Relaxed structures: Fm-3m PtSn2(110) on F-43m ZnS(110)

2 cells of PtSn2(110) on 3 of ZnS(110), with [001] along [1-1-2]; the film is strained by +1.9% and +1.9% in the plane and −2.0% along its normal. The learned potential PET-MAD placed the film on the substrate, for up to three pairs of terminations. DFT then relaxed up to 6 Å on each side of the interface, with the rest of the substrate held and the rest of the film rigid, and the same atoms of each slab alone.

The strained slab of Fm-3m PtSn2(110) alone (12 Pt and 24 Sn atoms), relaxed in r2SCAN+rVV10:
36
Lattice="3.7975 5.3705 0 -7.595 5.3705 0 0 0 25.6" pbc="T T F"
Sn -2.201 4.173 7.124
Sn -5.998 6.858 7.124
Sn -0.304 6.854 7.124
Sn -4.102 9.54 7.124
Pt 0.647 4.171 7.443
Pt -3.15 6.856 7.443
Sn -0.337 2.781 9.432
Sn -4.135 5.466 9.432
Sn 1.629 5.562 9.433
Sn -2.169 8.247 9.433
Pt -3.153 2.828 9.54
Pt -6.95 5.513 9.54
Sn -2.19 4.19 11.681
Pt 0.645 4.171 11.682
Sn -0.319 6.836 11.682
Sn -5.987 6.875 11.681
Pt -3.153 6.856 11.682
Sn -4.116 9.521 11.682
Pt -3.153 2.829 13.919
Sn -0.319 2.808 13.919
Pt -6.95 5.514 13.919
Sn -4.116 5.493 13.919
Sn 1.608 5.533 13.917
Sn -2.19 8.218 13.917
Pt 0.646 4.173 16.1
Pt -3.151 6.858 16.1
Sn -2.172 4.217 16.158
Sn -0.333 6.815 16.161
Sn -5.969 6.902 16.158
Sn -4.13 9.501 16.161
Pt -3.144 2.83 18.198
Pt -6.942 5.515 18.198
Sn -0.307 2.819 18.472
Sn -4.105 5.504 18.472
Sn 1.609 5.529 18.471
Sn -2.189 8.214 18.471
